Relaxed structures: P63mc MoN(10-11) on Fddd TiSi2(111)

2 cells of MoN(10-11) on 4 of TiSi2(111), with [1-210] along [01-1]; the film is strained by +3.9% and +0.5% in the plane and −1.2% along its normal. The learned potential PET-MAD placed the film on the substrate, for up to three pairs of terminations. DFT then relaxed up to 6 Å on each side of the interface, with the rest of the substrate held and the rest of the film rigid, and the same atoms of each slab alone.

The interface (64 Mo, 64 N, 64 Si and 32 Ti atoms), relaxed in r2SCAN+rVV10:
224
Lattice="-3.557 4.729 0 -11.912 -9.4581 0 0 0 43.2" pbc="T T F"
Si -13.074 -5.489 7.33
Si -8.318 -5.489 7.33
Si -7.118 -0.76 7.33
Si -2.362 -0.76 7.33
Si -11.777 -7.425 7.908
Si -10.578 -2.695 7.908
Si -5.821 -2.695 7.908
Si -4.622 2.034 7.908
Ti -10.65 -5.149 8.253
Ti -9.451 -0.42 8.253
Ti -4.694 -0.42 8.253
Ti -3.495 4.309 8.253
Ti -13.033 -3.191 9.053
Ti -8.276 -3.191 9.053
Ti -7.077 1.538 9.053
Ti -2.32 1.538 9.053
Si -12.987 -5.703 9.665
Si -8.231 -5.703 9.665
Si -7.031 -0.974 9.665
Si -2.275 -0.974 9.665
Si -11.823 -8.519 10.395
Si -10.624 -3.79 10.395
Si -5.867 -3.79 10.395
Si -4.668 0.939 10.395
Si -10.694 -6.29 10.667
Si -9.494 -1.561 10.667
Si -4.738 -1.561 10.667
Si -3.538 3.168 10.667
Si -13.095 -4.315 11.641
Si -8.338 -4.315 11.641
Si -7.139 0.414 11.641
Si -2.382 0.414 11.641
Ti -13.037 -6.876 11.951
Ti -11.838 -2.147 11.951
Ti -7.081 -2.147 11.951
Ti -5.882 2.582 11.951
Ti -10.671 -4.947 12.858
Ti -9.471 -0.218 12.858
Ti -4.715 -0.218 12.858
Ti -3.515 4.511 12.858
Si -10.65 -7.469 13.182
Si -9.451 -2.74 13.182
Si -4.694 -2.74 13.182
Si -3.495 1.989 13.182
Si -13.028 -5.555 14.111
Si -8.272 -5.556 14.111
Si -7.072 -0.826 14.111
Si -2.316 -0.826 14.111
Si -11.891 -3.327 14.392
Si -7.135 -3.327 14.392
Si -5.935 1.402 14.392
Si -1.179 1.402 14.392
Si -10.712 -6.143 15.321
Si -9.513 -1.414 15.321
Si -4.756 -1.414 15.321
Si -3.557 3.315 15.321
Ti -14.249 -3.936 15.645
Ti -9.492 -3.936 15.645
Ti -8.293 0.793 15.645
Ti -3.536 0.793 15.645
Ti -13.089 -6.733 16.592
Ti -11.89 -1.996 16.596
Ti -7.136 -2.01 16.589
Ti -5.923 2.733 16.59
Si -11.812 -4.564 16.827
Si -5.857 0.159 16.828
Si -1.129 0.211 16.837
Si -7.089 -4.527 16.855
Si -10.784 -7.226 17.773
Si -9.411 -2.634 17.799
Si -4.83 -2.512 17.76
Si -3.429 2.081 17.805
Si -14.336 -5.045 18.075
Si -8.375 -0.326 18.068
Si -9.576 -5.044 18.217
Si -3.628 -0.321 18.194
Si -12.259 -3.216 18.74
Si -6.302 1.511 18.736
Si -12.979 -7.98 19.049
Si -7.01 -3.251 19.066
Ti -4.841 3.604 19.135
Ti -10.774 -1.113 19.194
Ti -5.944 -0.935 19.433
Ti -11.906 -5.667 19.476
Si -8.365 -1.502 20.24
Si -2.463 3.239 20.23
Si -3.609 -1.47 20.642
Ti -8.312 0.915 20.572
Si -9.59 -6.183 20.681
Ti -14.289 -3.806 20.659
Ti -9.05 -3.743 20.734
Ti -3.101 0.979 20.695
Si -11.556 -3.344 20.882
Si -5.596 1.364 20.878
Si -1.088 -0.542 21.352
Si -7.138 -5.395 21.471
N -12.351 -6.167 22.516
N -8.285 0.925 22.547
N -14.259 -3.837 22.648
N -6.393 -1.427 22.606
Mo -14.373 -6.08 22.796
Mo -10.718 -4.799 22.845
Mo -8.423 -1.303 22.817
Mo -4.724 -0.091 22.847
Mo -12.816 -8.112 22.919
N -9.021 -3.435 22.923
Mo -6.832 -3.375 22.881
Mo -12.542 -2.469 22.976
N -3.088 1.277 23
Mo -6.584 2.313 22.96
N -4.798 3.671 23.025
N -10.826 -1.115 23.178
N -6.063 0.795 24.347
N -10.293 -6.253 24.381
N -12.056 -4.015 24.388
N -4.364 -1.587 24.397
Mo -10.315 -2.729 24.515
Mo -2.613 -0.333 24.531
Mo -12.442 -6.155 24.619
Mo -8.67 -4.868 24.556
Mo -8.274 0.844 24.575
Mo -4.465 2.231 24.568
Mo -10.696 -8.385 24.703
Mo -6.532 -1.223 24.709
N -14.572 -5.898 24.949
N -6.843 -3.518 24.935
N -8.664 -1.258 25.032
N -0.939 1.125 25.017
N -11.537 -1.653 26.053
N -3.806 0.717 26.06
N -9.855 -4.09 26.214
N -5.688 2.994 26.198
Mo -10.092 -6.405 26.497
Mo -12.028 -3.737 26.531
Mo -8.066 -2.803 26.497
Mo -4.284 -1.367 26.546
Mo -5.921 0.701 26.493
Mo -3.907 4.262 26.454
Mo -6.324 -4.922 26.569
Mo -2.143 2.179 26.578
N -8.119 1.104 26.741
N -12.29 -5.982 26.764
N -14.196 -3.746 26.876
N -6.437 -1.375 26.882
N -7.69 -4.223 28.036
N -9.41 -1.795 27.961
N -1.675 0.57 27.961
N -3.512 2.871 28.036
Mo -11.599 -1.773 28.218
Mo -3.864 0.592 28.218
Mo -11.985 -7.421 28.327
Mo -13.6 -5.34 28.325
Mo -5.865 -2.976 28.325
Mo -7.807 -0.327 28.327
Mo -9.808 -3.868 28.41
Mo -2.074 -1.503 28.41
N -10.152 -6.148 28.602
N -5.975 0.945 28.602
N -12.013 -3.848 28.685
N -4.279 -1.483 28.685
N -14.889 -4.29 29.748
N -7.154 -1.926 29.748
N -13.276 -6.768 29.935
N -9.099 0.325 29.935
Mo -11.52 -5.46 30.069
Mo -7.343 1.634 30.069
Mo -9.676 -7.567 30.247
Mo -7.719 -4.031 30.186
Mo -9.295 -1.938 30.152
Mo -5.499 -0.473 30.247
Mo -1.56 0.426 30.152
Mo -3.542 3.062 30.186
N -7.917 -6.271 30.39
N -3.74 0.823 30.39
N -9.864 -4.031 30.563
N -2.13 -1.666 30.563
N -12.773 -4.444 31.612
N -5.038 -2.079 31.612
N -11.085 -6.886 31.705
N -6.907 0.208 31.705
Mo -9.274 -5.607 31.928
Mo -14.982 -4.422 31.89
Mo -11.182 -2.969 31.941
Mo -7.248 -2.057 31.89
Mo -3.447 -0.604 31.941
Mo -5.097 1.487 31.928
Mo -13.271 -6.522 32.004
Mo -5.537 -4.158 32.004
N -9.378 -1.703 32.319
N -1.644 0.661 32.319
N -7.67 -4.135 32.382
N -3.493 2.959 32.382
N -10.508 -4.528 33.446
N -2.773 -2.163 33.446
N -8.813 -6.976 33.554
N -4.636 0.117 33.554
Mo -12.651 -4.452 33.819
Mo -4.916 -2.087 33.819
Mo -10.958 -6.646 33.861
Mo -6.78 0.448 33.861
Mo -7.03 -5.571 34.007
Mo -8.829 -3.139 34.029
Mo -1.095 -0.774 34.029
Mo -2.853 1.523 34.007
N -11.314 -8.917 34.105
N -7.136 -1.823 34.105
N -13.136 -6.572 34.161
N -5.402 -4.208 34.161
N -8.399 -4.712 35.409
N -10.198 -2.356 35.439
N -2.463 0.009 35.439
N -4.221 2.382 35.409
Mo -12.66 -8.128 35.521
Mo -8.924 -7.032 35.53
Mo -14.477 -5.725 35.529
Mo -10.689 -4.68 35.503
Mo -6.743 -3.361 35.529
Mo -2.954 -2.315 35.503
Mo -8.483 -1.034 35.521
Mo -4.746 0.062 35.53
N -12.693 -4.316 35.928
N -4.959 -1.951 35.928
N -10.915 -6.704 35.961
N -6.737 0.389 35.961

The strained slab of P63mc MoN(10-11) alone (64 Mo and 64 N atoms), relaxed in r2SCAN+rVV10:
128
Lattice="-3.557 4.729 0 -11.912 -9.4581 0 0 0 26.88" pbc="T T F"
N -12.488 -6.175 6.716
N -14.324 -3.849 6.733
N -6.589 -1.484 6.733
N -8.31 0.918 6.716
Mo -12.739 -8.182 7.163
Mo -14.492 -5.869 7.161
Mo -10.728 -4.761 7.218
Mo -6.757 -3.504 7.161
Mo -12.467 -2.382 7.198
Mo -8.562 -1.088 7.163
Mo -4.733 -0.017 7.198
Mo -6.55 2.332 7.218
N -9.027 -3.43 7.284
N -10.829 -1.075 7.258
N -3.095 1.289 7.258
N -4.849 3.663 7.284
N -10.326 -6.353 8.543
N -6.148 0.741 8.543
N -12.124 -3.968 8.559
Mo -10.417 -2.664 8.632
N -4.389 -1.603 8.559
Mo -2.683 -0.299 8.632
Mo -8.674 -4.981 8.651
Mo -4.497 2.112 8.651
Mo -10.78 -8.511 8.822
Mo -12.521 -6.27 8.779
Mo -6.603 -1.418 8.822
Mo -8.344 0.824 8.779
N -6.92 -3.584 9.171
N -8.709 -1.267 9.248
N -0.975 1.098 9.248
N -2.742 3.509 9.171
N -11.549 -1.65 10.27
N -3.814 0.714 10.27
N -9.847 -4.085 10.36
N -5.67 3.009 10.36
Mo -10.081 -6.367 10.72
Mo -12.017 -3.725 10.743
Mo -4.283 -1.36 10.743
Mo -5.904 0.727 10.72
Mo -6.341 -4.918 10.802
Mo -8.049 -2.764 10.751
Mo -2.164 2.175 10.802
Mo -3.871 4.33 10.751
N -12.307 -5.979 10.946
N -4.572 -3.614 10.946
N -10.63 -8.435 11.057
N -6.452 -1.342 11.057
N -7.714 -4.226 12.241
N -9.434 -1.799 12.166
N -1.699 0.566 12.166
N -3.536 2.867 12.241
Mo -11.623 -1.777 12.423
Mo -3.888 0.588 12.423
Mo -12.009 -7.425 12.531
Mo -13.623 -5.344 12.529
Mo -5.889 -2.98 12.529
Mo -7.831 -0.331 12.531
Mo -9.832 -3.871 12.615
Mo -2.098 -1.507 12.615
N -10.176 -6.152 12.806
N -5.999 0.941 12.806
N -12.037 -3.851 12.89
N -4.303 -1.487 12.89
N -14.913 -4.294 13.953
N -7.178 -1.929 13.953
N -13.3 -6.772 14.139
N -5.566 -4.407 14.139
Mo -11.544 -5.464 14.274
Mo -7.367 1.63 14.274
Mo -7.743 -4.035 14.39
Mo -9.319 -1.942 14.356
Mo -1.584 0.422 14.356
Mo -3.566 3.058 14.39
Mo -9.7 -7.571 14.451
Mo -5.523 -0.477 14.451
N -7.941 -6.274 14.595
N -3.764 0.819 14.595
N -9.888 -4.035 14.767
N -2.154 -1.67 14.767
N -12.797 -4.447 15.816
N -5.062 -2.083 15.816
N -11.109 -6.889 15.91
N -6.931 0.204 15.91
Mo -9.298 -5.61 16.133
Mo -15.006 -4.425 16.095
Mo -11.206 -2.972 16.146
Mo -7.272 -2.061 16.095
Mo -3.471 -0.608 16.146
Mo -5.121 1.483 16.133
Mo -13.295 -6.526 16.209
Mo -5.561 -4.162 16.209
N -9.402 -1.707 16.523
N -1.668 0.658 16.523
N -7.694 -4.138 16.586
N -3.517 2.955 16.586
N -10.532 -4.531 17.65
N -2.797 -2.167 17.65
N -8.837 -6.98 17.758
N -4.66 0.114 17.758
Mo -12.675 -4.455 18.023
Mo -4.94 -2.091 18.023
Mo -10.982 -6.65 18.066
Mo -6.804 0.444 18.066
Mo -7.054 -5.574 18.212
Mo -8.853 -3.143 18.234
Mo -1.118 -0.778 18.234
Mo -2.877 1.519 18.212
N -11.338 -8.92 18.309
N -7.16 -1.827 18.309
N -13.16 -6.576 18.366
N -5.426 -4.212 18.366
N -8.423 -4.715 19.614
N -10.222 -2.36 19.644
N -2.487 0.005 19.644
N -4.245 2.378 19.614
Mo -12.684 -8.132 19.725
Mo -8.948 -7.036 19.734
Mo -14.501 -5.729 19.733
Mo -10.713 -4.684 19.708
Mo -6.767 -3.365 19.733
Mo -2.978 -2.319 19.708
Mo -8.507 -1.038 19.725
Mo -4.77 0.058 19.734
N -12.717 -4.319 20.132
N -4.983 -1.955 20.132
N -10.939 -6.708 20.166
N -6.761 0.386 20.166
